Relaxed structures: amorphous SiO2/HfO2 with an oxide layer of 75% Al and 25% Mg

Each slab has the added oxide between SiO2 below and HfO2 above. Learned potentials melted, quenched and relaxed it. DFT then relaxed only its middle, for up to 12 steps.

A slab (Al6Hf24Mg2O107Si24), relaxed in r2SCAN:
163
Lattice="10.5 0 0 0 10.5 0 0 0 29" pbc="T T F"
O 0.076 7.246 5.449
O 2.615 6.814 5.625
O 3.907 4.44 6.03
O 7.717 6.801 5.978
O 5.443 2.107 6.116
O 1.752 9.341 6.091
O 6.523 4.466 6.167
Si 1.427 7.761 6.201
O 3.986 0.092 6.275
O 5.176 6.732 6.267
Si 9.23 7.217 6.378
Si 3.738 6.014 6.458
O 6.92 10.473 6.461
Si 5.208 3.607 6.593
O 9.103 8.836 6.564
Si 6.545 5.991 6.734
Si 5.449 0.635 6.795
Si 2.524 10.424 7.023
O 1.488 1.186 7.249
Si 8.323 10.082 7.232
O 9.348 0.839 7.434
O 9.539 5.99 7.422
O 10.342 3.313 7.463
O 1.266 7.563 7.817
Si 0.108 1.765 7.943
O 3.376 6.123 8.043
O 5.057 3.62 8.209
Si 10.142 4.735 8.243
O 5.37 0.556 8.415
O 6.45 5.825 8.385
O 2.964 9.984 8.541
O 7.96 9.428 8.658
Si 2.001 6.512 8.814
O 1.083 5.178 8.854
Si 5.653 4.68 9.272
Si 4.172 0.146 9.42
O 10.45 1.689 9.534
O 9.608 4.211 9.715
O 3.505 1.494 10.093
O 2.077 7.293 10.181
O 6.777 4.017 10.346
O 4.51 5.155 10.335
Si 8.075 9.31 10.266
O 4.734 9.548 10.417
Si 10.22 2.909 10.588
O 9.457 8.754 10.747
O 7.198 0.058 10.974
O 6.949 8.212 11.063
O 1.23 2.783 11.292
Si 2.73 2.082 11.416
Si 6.008 9.522 11.424
O 8.954 2.789 11.582
Si 7.612 3.753 11.749
Si 2.123 7.197 11.77
Si 4.029 4.869 11.886
Mg 9.095 7.265 11.853
O 3.642 3.278 12.043
O 2.674 5.738 12.118
O 2.935 8.498 12.224
O 8.272 5.272 12.254
O 2.767 0.722 12.357
O 0.671 7.285 12.49
O 5.161 9.773 12.792
Si 3.482 9.856 12.855
O 6.77 3.127 12.963
O 5.015 5.41 13.014
Si 8.681 5.466 13.878
O 9.255 7.049 13.881
Si 0.394 7.363 14.164
O 9.792 4.448 14.302
O 4.791 1.345 14.534
Al 6.054 2.578 14.487
O 3.406 9.66 14.457
O 7.37 5.553 14.746
O 0.74 8.797 14.755
O 6.896 10.08 14.789
Hf 5.503 5.91 14.922
Al 5.17 10.06 14.944
O 9.202 0.619 15.014
O 1.078 6.208 14.985
O 1.585 1.021 15.141
O 5.333 7.91 15.197
Mg 3.179 2.198 15.288
O 5.226 3.862 15.457
Al 0.585 4.571 15.51
Al 1.948 9.846 15.464
Si 7.766 0.562 15.685
O 2.176 3.832 15.7
Al 0.028 1.266 15.845
O 7.128 2.071 15.823
O 10.269 2.933 16.289
O 5.126 10.079 16.788
O 5.755 5.998 16.956
O 2.627 9.831 17.058
Hf 5.727 8.106 17.206
O 0.036 0.112 17.285
O 7.851 10.418 17.258
O 3.376 2.032 17.395
O 0.478 5.037 17.421
O 7.739 7.661 17.362
Hf 5.788 3.825 17.491
O 7.717 4.471 17.642
Hf 2.231 3.7 17.73
O 3.953 4.639 17.83
O 3.795 7.721 17.767
O 0.631 7.958 17.75
Hf 9.303 8.801 17.861
Hf 9.462 3.56 18.024
Hf 4.073 0.407 18.274
Al 2.251 8.571 18.258
O 5.842 1.986 18.445
O 0.891 2.586 18.75
O 8.946 1.946 19.016
Hf 7.489 6.15 19.003
Hf 0.371 0.781 19.135
Hf 7.272 0.761 19.067
Hf 4.057 6.21 19.141
Hf 0.541 6.304 19.143
O 5.855 7.31 19.214
O 9.226 7.316 19.298
O 5.677 10.045 19.437
O 2.204 10.125 19.417
O 2.153 4.837 19.518
O 5.837 4.767 19.487
O 9.203 9.965 19.526
O 9.372 4.839 19.581
O 2.245 7.342 19.574
O 0.479 0.708 21.207
O 3.969 0.707 21.206
O 7.476 0.703 21.204
O 7.475 5.949 21.185
O 0.482 5.955 21.188
O 3.965 5.956 21.189
O 0.477 3.426 21.399
O 3.977 3.426 21.399
O 7.477 3.421 21.39
O 0.48 8.68 21.389
O 3.975 8.68 21.389
O 7.477 8.676 21.383
Hf 2.227 4.543 21.678
Hf 5.728 4.537 21.673
Hf 9.227 4.537 21.673
Hf 2.227 9.799 21.687
Hf 5.728 9.793 21.682
Hf 9.229 9.793 21.682
Hf 0.477 1.956 22.794
Hf 3.977 1.957 22.793
Hf 7.477 1.954 22.79
Hf 0.479 7.203 22.774
Hf 3.975 7.205 22.775
Hf 7.477 7.202 22.769
O 5.725 5.909 23.14
O 9.228 5.906 23.141
O 2.226 0.661 23.169
O 5.727 0.658 23.159
O 9.227 0.656 23.162
O 2.227 3.105 23.212
O 5.73 3.103 23.212
O 9.223 3.101 23.211
O 2.226 5.91 23.153
O 5.729 8.349 23.201
O 9.226 8.346 23.199
O 2.227 8.353 23.206

A slab (Al6Hf24Mg2O107Si24), relaxed in r2SCAN:
163
Lattice="10.5 0 0 0 10.5 0 0 0 28" pbc="T T F"
O 3.533 9.895 5.035
O 1.272 0.677 5.124
O 3.287 2.171 5.091
O 3.229 7.18 5.384
O 9.991 2.781 5.478
Si 2.821 0.724 5.638
O 2.45 4.68 5.601
O 9.232 0.253 5.827
O 5.011 3.895 5.778
Si 0.002 1.269 5.885
O 7.404 2.807 5.934
Si 3.462 3.5 5.997
Si 3.416 8.642 6.065
Si 2.376 6.126 6.295
Si 8.826 3.444 6.405
O 8.62 5.064 6.504
O 0.836 6.633 6.457
Si 6.089 3.212 6.782
O 1.993 8.897 6.861
O 4.726 8.61 6.998
O 7.237 9.408 6.952
Si 8.752 9.887 7.126
O 3.221 0.674 7.244
O 6.768 6.92 7.198
O 9.786 8.64 7.299
O 0.48 1.343 7.444
Si 0.744 7.982 7.388
O 5.498 1.942 7.604
O 3.233 3.182 7.597
Si 7.53 5.58 7.62
Si 6.188 8.374 7.616
O 6.457 4.384 7.833
O 3.021 6.167 7.81
O 9.069 2.975 7.947
Si 3.953 1.817 8.146
O 8.807 0.345 8.445
Si 9.789 1.639 8.505
O 1.117 7.434 8.922
O 7.907 5.709 9.22
Si 2.567 6.718 9.243
O 6.022 8.584 9.224
O 4.321 0.083 9.645
O 3.566 7.88 9.741
O 3.808 2.501 9.807
O 10.266 1.994 9.967
Si 4.672 9.025 10.027
O 5.419 4.732 10.113
O 2.79 5.32 10.091
Si 3.929 4.189 10.416
Si 6.973 5.182 10.445
O 1.8 0.481 10.651
Al 3.428 0.956 10.901
Si 0.661 1.466 11.203
O 7.674 3.967 11.303
O 6.859 6.393 11.528
O 4.747 9.138 11.671
O 1.45 2.781 11.796
O 3.788 3.905 11.983
O 10.195 0.883 12.318
O 2.367 8.35 12.367
O 3.543 1.428 12.635
O 4.493 6.693 12.582
Si 2.762 2.908 12.745
Si 3.937 8.224 12.777
Si 7.667 3.983 12.927
Si 6.009 6.25 12.901
O 0.043 7.027 12.962
O 6.183 4.644 13.386
Si 1.335 7.803 13.507
O 8.108 2.588 13.609
Al 9.417 1.361 13.733
O 8.67 5.012 13.665
O 6.096 0.046 14.087
O 2.313 3.5 14.147
O 6.57 7.146 14.09
Al 9.707 6.279 14.256
O 2.265 6.683 14.29
O 4.083 8.6 14.36
O 8.744 10.303 14.359
O 0.844 8.952 14.524
O 4.984 2.664 14.686
Hf 4.417 0.878 14.835
O 10.331 2.111 15.038
Si 7.287 0.009 15.12
O 2.499 0.902 15.315
Mg 9.202 3.714 15.258
O 0.092 5.179 15.319
Al 9.848 9.195 15.325
Al 5.402 4.176 15.399
Hf 2.048 4.925 15.446
O 4.131 5.382 15.364
O 9.077 7.532 15.429
Al 3.739 7.182 15.468
Hf 7.045 7.2 16.008
O 6.878 5.015 16.101
O 7.394 1.215 16.198
O 7.184 9.268 16.198
Hf 1.145 1.548 16.466
O 10.108 10.358 16.642
O 2.441 6.835 16.698
O 5.069 7.432 16.736
O 4.829 0.444 16.884
O 5.194 3.353 17.134
O 2.096 3.533 17.059
O 8.886 3.632 17.159
O 1.843 0.065 17.836
Hf 6.933 0.184 17.921
Hf 7.002 3.943 17.972
O 7.325 7.191 18.04
O 0.277 5.681 18.423
O 0.128 1.911 18.477
Hf 3.794 3.779 18.451
Hf 1.761 7.08 18.466
Hf 3.728 10.494 18.467
O 0.213 8.339 18.605
Hf 10.347 10.303 18.623
Hf 10.067 3.863 18.672
Mg 9.208 6.973 18.67
Hf 5.453 7.284 18.714
O 5.508 5.199 18.808
O 5.587 9.354 18.797
O 8.373 9.619 18.801
O 7.312 2.004 18.893
O 3.317 1.924 19.082
O 8.313 5.076 19.143
O 2.862 5.455 19.115
O 3.055 8.599 19.07
O 4.23 0.137 20.689
O 9.482 0.127 20.703
O 4.231 3.634 20.689
O 9.484 3.629 20.706
O 4.232 7.136 20.685
O 9.483 7.131 20.706
O 1.703 0.131 20.884
O 6.956 0.14 20.896
O 1.706 3.634 20.887
O 6.957 3.637 20.894
O 1.703 7.134 20.883
O 6.96 7.139 20.895
Hf 2.823 1.884 21.17
Hf 8.074 1.887 21.19
Hf 2.822 5.386 21.17
Hf 8.074 5.387 21.19
Hf 2.822 8.884 21.168
Hf 8.074 8.89 21.189
Hf 0.241 0.13 22.283
Hf 5.482 0.139 22.278
Hf 0.243 3.631 22.285
Hf 5.484 3.638 22.277
Hf 0.242 7.132 22.285
Hf 5.484 7.139 22.274
O 4.192 1.89 22.646
O 4.191 5.391 22.644
O 4.191 8.888 22.642
O 1.393 1.88 22.702
O 6.634 1.89 22.712
O 9.451 1.881 22.659
O 1.389 5.385 22.702
O 6.631 5.389 22.707
O 9.446 5.379 22.663
O 1.39 8.879 22.702
O 6.631 8.89 22.708
O 9.447 8.887 22.662

A slab (Al6Hf24Mg2O107Si24), relaxed in r2SCAN:
163
Lattice="10.5 0 0 0 10.5 0 0 0 28" pbc="T T F"
O 6.418 1.572 5.11
O 6.151 4.342 5.136
O 4.098 6.416 5.111
O 1.29 6.825 5.156
O 8.534 3.008 5.283
O 9.166 7.465 5.256
O 7.341 9.453 5.417
O 0.769 2.7 5.682
Si 6.956 3.012 5.68
O 10.021 4.987 5.745
Si 5.498 5.743 5.744
O 6.619 6.899 5.688
O 4.811 10.078 5.675
Si 6.309 0.128 5.87
Si 10.364 6.546 5.886
Si 2.75 7.057 5.85
Si 7.791 7.989 5.97
O 2.642 0.963 6.14
Si 9.867 3.431 6.091
O 2.774 8.665 6.081
Si 3.431 10.082 6.504
Si 2.055 2.389 6.638
O 3.116 3.634 6.659
O 2.64 6.227 7.244
O 6.863 2.955 7.313
O 5.06 5.32 7.25
O 6.517 0.387 7.455
O 10.346 6.828 7.497
Si 3.524 4.917 7.603
O 8.091 8.083 7.578
O 9.66 3.035 7.665
O 3.594 10.123 8.111
O 1.585 2.335 8.197
Si 6.589 1.735 8.34
Si 9.029 7.041 8.417
O 8.13 5.674 8.591
O 4.96 1.886 8.743
Si 0.19 2.772 8.899
O 3.541 4.639 9.213
Si 4.224 0.538 9.291
O 0.341 4.187 9.709
O 7.295 1.534 9.775
O 9.488 7.701 9.81
O 10.198 1.657 9.976
O 6.064 4.761 10.044
O 5.387 10.166 10.003
Si 7.493 5.467 10.097
O 3.064 0.792 10.367
O 7.81 9.624 10.434
Si 4.503 4.971 10.49
Si 6.722 0.277 10.705
O 7.222 6.955 10.741
Si 8.289 8.169 10.801
O 4.208 6.538 10.915
O 8.609 4.696 11.02
Si 10.209 4.407 11.186
Al 2.13 10.202 11.24
O 2.419 8.525 11.314
Si 10.226 1.552 11.636
O 4.305 4.074 11.804
O 0.873 0.473 12.044
O 0.398 5.655 11.973
Si 3.473 7.503 11.963
O 0.097 3.116 12.075
O 6.307 0.605 12.202
O 8.863 8.32 12.274
O 8.953 1.208 12.495
O 4.478 8.393 12.895
O 2.688 6.51 13.076
Si 1.139 6.096 13.316
Al 4.907 3.746 13.376
Si 9.279 7.703 13.643
O 0.432 7.569 13.712
Al 5.921 0.748 13.843
O 6.532 4.143 13.913
O 4.675 2.023 13.96
O 8.725 6.258 13.95
Mg 9.128 1.422 14.383
Si 4.105 8.811 14.441
O 2.595 9.426 14.476
O 1.123 5.129 14.621
O 3.827 4.242 14.709
O 9.171 8.9 14.729
O 7.379 0.563 14.879
O 5.125 10.023 14.899
Hf 7.898 4.86 15.009
O 9.242 3.393 15.135
Al 3.616 2.62 15.304
O 4.306 7.455 15.309
Hf 0.812 9.085 15.303
O 0.164 0.485 15.42
Mg 3.087 5.933 15.354
Al 7.623 9.398 15.498
O 6.925 7.799 15.568
O 1.967 2.48 15.936
O 1.664 7.428 16.078
Hf 0.425 3.949 16.219
O 4.641 2.173 16.683
Al 1.067 1.144 16.773
O 6.949 5.119 16.8
O 9.603 5.484 16.926
Hf 5.67 7.259 16.965
O 4.454 5.536 17.095
O 10.072 8.683 17.149
Hf 5.557 0.421 17.286
O 4.673 9.045 17.253
O 7.36 9.819 17.251
O 10.363 2.297 17.409
O 1.678 5.079 17.506
O 1.976 10.292 17.474
Hf 0.534 6.906 17.6
O 6.926 1.902 17.749
Hf 5.682 3.71 17.704
O 7.264 7.338 18.379
Hf 8.284 5.541 18.65
Hf 8.66 8.975 18.577
Hf 3.231 9.157 18.644
Hf 8.7 2.251 18.719
Hf 3.247 5.691 18.727
O 1.999 7.451 18.831
O 4.606 0.262 19.041
O 9.355 0.351 19.116
O 4.36 3.997 19.136
O 7.133 3.951 19.056
O 4.478 7.32 19.08
O 9.653 3.991 19.188
O 9.677 7.196 19.175
O 3.229 2.123 20.79
O 8.479 2.123 20.793
O 3.229 5.626 20.79
O 8.479 5.624 20.792
O 3.23 9.123 20.789
O 8.479 9.122 20.792
O 0.507 2.121 20.992
O 5.758 2.123 20.988
O 0.507 5.62 20.99
O 5.758 5.622 20.987
O 0.508 9.121 20.989
O 5.757 9.123 20.986
Hf 4.647 0.374 21.274
Hf 9.896 0.369 21.277
Hf 4.646 3.873 21.273
Hf 9.895 3.87 21.278
Hf 4.645 7.372 21.272
Hf 9.895 7.37 21.277
Hf 1.982 2.12 22.377
Hf 7.232 2.121 22.377
Hf 1.983 5.62 22.377
Hf 7.232 5.622 22.377
Hf 1.984 9.119 22.376
Hf 7.231 9.122 22.376
O 3.28 0.372 22.746
O 8.528 0.371 22.75
O 3.278 3.872 22.745
O 3.279 7.373 22.748
O 0.838 0.369 22.802
O 6.087 0.373 22.799
O 0.837 3.87 22.805
O 6.087 3.873 22.801
O 8.528 3.873 22.751
O 0.839 7.37 22.802
O 6.087 7.373 22.799
O 8.528 7.373 22.752

A slab (Al6Hf24Mg2O107Si24), relaxed in r2SCAN:
163
Lattice="10.5 0 0 0 10.5 0 0 0 28" pbc="T T F"
O 2.559 4.74 5.035
O 4.433 6.752 5.049
O 5.259 4.156 5.105
O 10.474 4.151 5.372
Si 4.066 5.213 5.483
O 2.59 8.597 5.482
O 5.133 9.379 5.545
O 5.955 1.586 5.59
O 7.864 3.404 5.783
O 10.284 9.016 5.76
Si 4.122 8.143 5.888
Si 6.244 3.152 5.969
Si 1.242 4.993 5.987
O 0.971 6.608 6.018
O 7.634 10.082 6.046
Si 6.064 0.06 6.203
Si 1.165 8.214 6.189
Si 9.262 3.897 6.447
Si 8.955 9.348 6.685
O 3.843 5.244 7.082
O 9.126 5.378 7.089
O 8.441 7.936 7.259
O 5.896 3.523 7.515
O 1.379 4.453 7.538
O 4.256 7.725 7.486
O 5.434 0.229 7.703
O 9.848 2.943 7.662
O 1.408 8.662 7.722
O 6.817 6.023 7.863
Si 8.358 6.497 7.939
O 9.446 10.3 7.899
Si 3.867 6.323 8.276
Si 0.545 3.571 8.636
Si 6.134 4.733 8.576
O 2.41 6.506 8.943
Si 5.785 0.714 9.229
O 7.378 0.736 9.248
Si 1.774 7.98 9.159
O 4.858 5.485 9.295
Si 8.824 0.106 9.352
O 1.721 2.872 9.494
O 8.775 6.438 9.495
O 7.341 4.228 9.579
O 10.136 4.282 9.768
O 5.364 2.147 9.924
O 2.962 8.689 9.955
O 9.752 1.12 10.187
Si 8.706 4.927 10.155
O 0.508 7.911 10.156
O 8.712 9.23 10.233
O 5.11 10.079 10.16
O 2.669 0.698 10.267
Si 3.594 9.951 10.679
Si 2.222 2.133 10.847
Si 9.912 8.613 11.111
Si 5.223 2.469 11.549
O 3.558 2.74 11.627
O 8.644 4.991 11.734
Si 10.138 0.955 11.769
O 0.915 1.986 11.854
O 0.155 9.87 11.906
O 6.083 3.744 12.172
O 9.5 7.653 12.347
O 3.538 9.783 12.271
O 5.828 1.219 12.381
O 8.867 1.098 12.749
Al 9.233 5.963 12.991
Al 7.226 1.128 13.455
Si 6.676 4.032 13.704
Mg 0.645 7.88 13.651
Si 3.084 10.363 13.696
O 2.411 1.307 13.824
O 0.205 5.999 13.86
O 8.043 5.091 14.182
O 1.947 9.297 14.227
O 7.082 2.626 14.385
O 5.563 4.918 14.396
O 2.642 4.637 14.485
Al 2.375 2.858 14.584
O 7.057 10.232 14.681
O 4.264 10.254 14.742
O 7.868 7.433 15.154
Al 4.187 4.606 15.334
Mg 0.888 5.044 15.356
O 3.896 2.81 15.532
O 0.004 8.35 15.465
O 0.964 3.04 15.666
Si 8.058 5.926 15.698
Hf 8.678 9.312 15.677
Al 5.58 9.893 15.692
O 10.259 0.297 15.846
Al 1.226 9.794 15.763
O 9.557 5.735 16.489
O 4.505 5.632 16.767
O 5.114 8.574 16.838
O 2.062 0.619 16.903
O 7.206 5.168 16.856
O 8.793 2.832 17.009
O 1.931 8.621 17.041
O 8.119 0.146 17.133
O 5.489 0.592 17.052
Hf 0.092 1.993 17.124
O 1.775 6.055 17.055
Hf 3.757 1.891 17.299
Hf 3.573 7.32 17.44
Hf 0.147 7.43 17.431
O 8.799 8.23 17.383
Hf 7.088 2.018 17.624
O 5.339 3.099 17.694
O 2.691 3.243 18.192
Hf 8.787 4.744 18.449
O 0.105 3.685 18.465
Hf 5.688 4.949 18.514
Hf 1.738 4.814 18.731
Hf 1.873 10.012 18.735
Hf 8.621 9.655 18.833
Hf 5.349 9.763 18.76
O 0.185 8.848 18.905
O 0.256 0.917 18.956
O 7.3 3.534 19
O 3.598 8.686 18.977
O 3.663 0.771 19.104
O 3.689 6.009 19.088
O 0.008 6.147 19.079
O 7.073 0.825 19.223
O 7.204 6.066 19.174
O 6.94 8.75 19.16
O 1.878 4.966 20.797
O 5.379 4.967 20.797
O 8.88 4.966 20.796
O 1.879 10.215 20.798
O 5.378 10.216 20.798
O 8.881 10.216 20.799
O 1.879 2.241 20.99
O 5.379 2.242 20.993
O 8.877 2.242 20.99
O 1.878 7.493 20.989
O 5.379 7.493 20.992
O 8.878 7.492 20.99
Hf 0.127 1.127 21.28
Hf 3.628 1.126 21.281
Hf 7.128 1.127 21.282
Hf 0.128 6.377 21.279
Hf 3.628 6.378 21.279
Hf 7.128 6.378 21.28
Hf 1.879 3.712 22.38
Hf 5.379 3.713 22.38
Hf 8.879 3.713 22.38
Hf 1.879 8.962 22.381
Hf 5.38 8.963 22.382
Hf 8.88 8.963 22.382
O 0.128 2.566 22.803
O 3.629 2.566 22.806
O 7.128 2.565 22.808
O 0.128 5.007 22.753
O 3.628 5.007 22.753
O 7.13 5.006 22.753
O 0.129 7.815 22.805
O 3.628 7.815 22.805
O 7.129 7.814 22.807
O 0.129 10.257 22.756
O 3.628 10.256 22.756
O 7.128 10.255 22.755

A slab (Al6Hf24Mg2O107Si24), relaxed in r2SCAN:
163
Lattice="10.5 0 0 0 10.5 0 0 0 28" pbc="T T F"
O 8.712 0.802 5.097
O 0.924 1.578 5.212
O 3.571 0.845 5.264
O 9.361 3.34 5.339
O 3.072 6.178 5.253
O 2.744 3.464 5.353
O 8.337 8.736 5.538
O 6.132 10.405 5.495
Si 9.87 1.815 5.676
O 0.664 5.128 5.66
O 8.807 6.131 5.748
O 4.128 8.732 5.723
Si 2.43 1.911 5.781
Si 7.721 10.218 5.84
Si 2.249 4.91 5.901
Si 4.583 10.281 6.022
Si 9.651 4.77 6.083
Si 3.612 7.319 6.309
Si 8.448 7.494 6.579
O 4.711 6.505 7.187
O 9.931 1.533 7.28
O 7.008 7.413 7.273
O 2.352 7.602 7.319
O 2.51 1.845 7.408
O 2.392 4.998 7.526
O 7.852 10.403 7.453
O 4.439 0.126 7.625
O 9.295 4.494 7.655
O 7.606 2.42 7.949
O 9.434 7.773 7.857
O 6.715 4.896 8.037
Si 6.062 6.389 8.047
Si 8.604 1.15 8.134
Si 3.667 1.329 8.426
Si 7.96 3.932 8.408
Si 2.115 6.365 8.357
O 4.771 2.489 8.803
O 0.752 6.643 9.144
Si 10.198 7.85 9.248
O 0.283 9.373 9.493
O 9.042 0.927 9.639
O 3.177 6.242 9.552
O 5.707 6.781 9.598
O 3.047 0.648 9.78
O 8.415 3.969 9.985
Si 10.184 0.102 10.409
Si 4.535 2.965 10.36
Si 4.51 5.99 10.379
O 5.037 4.469 10.508
O 9.297 7.532 10.567
O 2.902 2.981 10.716
O 0.794 1.139 10.964
Si 2.368 1.472 11.042
O 5.242 1.852 11.27
Si 8.458 4.138 11.604
O 9.372 9.933 11.622
O 4.085 6.452 11.867
O 7.454 5.322 11.994
Si 9.45 8.364 11.956
O 7.869 2.738 12.225
Al 4.754 0.587 12.347
O 9.946 4.401 12.318
O 2.996 1.017 12.49
O 0.399 8.147 12.658
O 4.618 9.38 12.664
O 8.325 7.947 13.016
O 1.742 5.697 13.095
Si 3.34 6 13.218
Al 7.316 6.48 13.225
O 6.163 0.769 13.448
Si 7.53 1.758 13.438
Si 0.654 4.461 13.444
O 1.503 3.088 13.499
O 8.751 0.826 13.803
O 5.856 7.211 13.752
Si 4.853 8.412 13.903
O 4.094 4.853 13.992
O 3.351 7.522 14.057
Hf 1.416 8.39 14.27
Hf 2.122 1.619 14.693
O 8.116 5.962 14.677
O 2.103 10.147 14.684
O 7.013 2.561 14.787
Mg 8.875 7.695 14.927
O 4.212 2.183 15.027
O 0.125 4.77 14.952
O 5.228 9.262 15.288
O 10.005 9.288 15.29
Al 9.323 0.44 15.384
Al 4.511 3.912 15.356
Mg 7.656 4.281 15.36
Hf 5.779 0.889 15.545
O 0.144 1.681 15.467
O 0.737 7.244 15.717
O 7.621 0.298 16.221
O 5.924 4.57 16.215
O 2.275 1.829 16.785
O 3.586 4.427 16.791
Hf 10.351 5.575 16.771
O 8.902 3.918 16.882
O 8.955 7.262 16.893
O 4.629 0.226 17.12
O 4.401 7.289 17.14
Hf 0.005 8.731 17.289
Al 5.092 8.979 17.274
O 9.795 0.282 17.356
Hf 0.182 2.249 17.438
Al 4.965 5.553 17.416
O 0.935 4.158 17.693
O 1.846 9.316 17.791
O 6.804 2.054 18.094
O 0.949 6.906 18.108
O 6.706 8.951 18.057
Hf 7.939 0.394 18.292
Hf 2.961 0.537 18.359
O 6.498 5.645 18.434
Hf 2.741 3.621 18.45
Hf 7.712 3.806 18.492
Hf 2.799 7.455 18.502
Hf 7.808 7.239 18.551
O 9.165 2.179 18.933
O 3.759 5.557 18.934
O 9.089 5.574 18.919
O 9.214 8.918 18.93
O 4.034 9.101 18.942
O 1.444 1.914 18.973
O 4.051 2.169 18.973
O 2.775 0.342 20.586
O 8.028 0.336 20.585
O 2.776 3.829 20.577
O 8.031 3.847 20.577
O 2.782 7.318 20.583
O 8.034 7.347 20.575
O 0.054 0.338 20.791
O 5.3 0.339 20.78
O 0.053 3.84 20.778
O 5.305 3.838 20.765
O 0.061 7.341 20.775
O 5.307 7.335 20.766
Hf 4.184 2.09 21.067
Hf 9.441 2.09 21.069
Hf 4.185 5.585 21.061
Hf 9.441 5.593 21.062
Hf 4.192 9.084 21.064
Hf 9.441 9.088 21.074
Hf 1.526 0.336 22.174
Hf 6.772 0.34 22.165
Hf 1.525 3.836 22.166
Hf 6.769 3.842 22.157
Hf 1.524 7.332 22.168
Hf 6.775 7.338 22.157
O 2.815 2.089 22.543
O 8.061 2.096 22.531
O 2.814 5.576 22.537
O 8.062 5.597 22.528
O 2.817 9.08 22.531
O 8.064 9.089 22.54
O 0.374 2.091 22.599
O 5.622 2.095 22.59
O 0.371 5.59 22.595
O 5.62 5.589 22.586
O 0.376 9.082 22.605
O 5.625 9.086 22.589

A slab (Al6Hf24Mg2O107Si24), relaxed in r2SCAN:
163
Lattice="10.5 0 0 0 10.5 0 0 0 28" pbc="T T F"
O 4.519 5.859 5.102
O 6.736 7.377 5.241
O 4.384 8.617 5.204
O 4.951 3.143 5.437
O 5.227 0.574 5.639
O 8.844 5.83 5.58
Si 5.155 7.275 5.625
O 8.979 3.137 5.778
O 2.621 10.382 5.891
O 0.638 4.596 6.036
Si 4.517 4.554 6.093
Si 4.161 9.939 6.111
Si 8.043 7.101 6.176
O 9.036 8.365 6.238
O 8.569 0.456 6.285
O 1.422 2.11 6.346
Si 9.541 4.578 6.295
Si 5.426 1.963 6.454
Si 8.461 1.982 6.8
O 3.075 4.313 6.787
Si 1.598 0.597 6.927
Si 1.624 3.633 6.9
O 6.899 2.22 7.019
Si 9.264 9.726 7.075
O 0.322 10.137 7.119
O 5.689 4.797 7.2
O 5.017 7.252 7.252
O 7.51 6.721 7.674
O 4.508 1.939 7.808
O 4.37 9.854 7.75
O 9.303 4.631 7.929
Si 6.006 6.187 7.972
O 9.339 2.092 8.182
O 2.257 0.732 8.405
O 1.1 3.578 8.453
O 8.564 9.489 8.542
Si 3.866 0.668 8.591
Si 10.008 3.449 8.814
O 5.72 6.091 9.555
Si 9.188 9.569 10.018
O 4.298 0.691 10.138
O 10.157 0.341 10.236
O 9.707 3.491 10.396
O 9.97 8.228 10.442
O 5.48 8.685 10.439
Si 5.441 7.069 10.79
O 7.908 9.771 11.006
O 2.005 1.117 11.216
O 4.104 6.686 11.547
O 1.53 7.078 11.502
Si 6.686 8.914 11.523
Si 0.55 0.572 11.58
Si 3.566 0.969 11.558
O 6.753 7.252 11.813
Si 0.25 8.063 11.886
Si 9.607 3.235 12.005
O 4.059 2.393 12.132
O 2.732 4.577 12.199
Si 2.708 6.242 12.199
O 0.711 9.613 12.274
O 10.291 1.78 12.392
O 8.051 3.141 12.532
O 3.917 10.207 12.561
O 10.244 4.444 12.835
O 9.845 7.518 13.035
Si 3.882 3.679 13.068
O 6.42 9.382 13.055
O 5.192 4.51 13.445
O 6.025 1.746 13.665
O 2.517 6.387 13.797
Si 7.321 2.642 13.89
Mg 1.359 4.509 13.915
Mg 9.406 5.963 13.964
O 2.378 0.831 14.153
Al 6.686 7.918 14.182
Si 3.499 10.207 14.153
Al 6.464 0.19 14.367
O 7.561 6.427 14.445
O 3.061 3.435 14.499
O 5.157 7.042 14.5
O 8.185 1.383 14.589
Al 6.11 5.413 14.671
O 7.236 3.849 15.026
Al 3.468 7.141 15.032
O 3.079 8.853 14.974
O 4.815 10.481 15.148
O 0.561 2.674 15.222
O 0.3 5.376 15.301
O 7.246 9.278 15.256
Al 9.721 1.546 15.408
Al 2.235 2.053 15.362
O 10.359 0.014 15.797
O 5.698 5.336 16.517
O 3.063 6.251 16.549
O 2.723 0.958 16.718
Hf 0.219 4.242 16.804
O 9.128 2.601 16.862
O 5.438 2.953 17.135
O 2.195 3.386 17.05
O 9.131 7.985 17.072
O 5.492 8.168 17.067
Hf 7.268 4.049 17.218
O 8.951 5.144 17.198
Hf 7.338 9.159 17.244
Hf 3.961 9.72 17.158
Hf 3.931 4.423 17.267
O 2.075 8.737 17.344
Hf 0.139 9.441 17.355
O 5.971 0.139 17.562
O 8.694 10.419 18.022
O 0.646 5.728 18.245
Hf 2.183 1.777 18.537
Hf 2.214 7.046 18.48
O 0.578 0.498 18.59
Hf 9.192 6.652 18.557
Hf 5.586 6.843 18.594
Hf 5.442 1.675 18.666
Hf 9.319 1.662 18.677
O 7.125 5.5 18.707
O 3.788 0.437 18.838
O 3.916 5.632 18.823
O 7.396 2.676 18.938
O 0.381 2.98 19.028
O 7.344 8.068 19.028
O 3.928 8.218 19.044
O 3.837 3.016 19.065
O 0.305 8.077 19.086
O 2.132 1.765 20.724
O 5.624 1.763 20.726
O 9.119 1.762 20.727
O 2.128 7.021 20.7
O 5.621 7.016 20.704
O 9.12 7.018 20.701
O 2.128 4.291 20.91
O 5.624 4.289 20.92
O 9.124 4.288 20.915
O 2.131 9.548 20.898
O 5.633 9.546 20.901
O 9.128 9.546 20.899
Hf 0.377 3.177 21.207
Hf 3.875 3.173 21.212
Hf 7.373 3.175 21.213
Hf 0.379 8.431 21.178
Hf 3.88 8.429 21.18
Hf 7.379 8.428 21.182
Hf 2.131 0.507 22.302
Hf 5.631 0.507 22.305
Hf 9.129 0.507 22.304
Hf 2.127 5.769 22.289
Hf 5.624 5.769 22.296
Hf 9.126 5.769 22.291
O 0.375 7.061 22.65
O 0.378 1.802 22.677
O 3.877 1.801 22.686
O 7.373 1.803 22.687
O 0.378 4.621 22.725
O 3.872 4.619 22.732
O 7.376 4.622 22.73
O 3.873 7.061 22.657
O 7.373 7.061 22.659
O 0.38 9.859 22.716
O 3.882 9.857 22.716
O 7.383 9.858 22.721
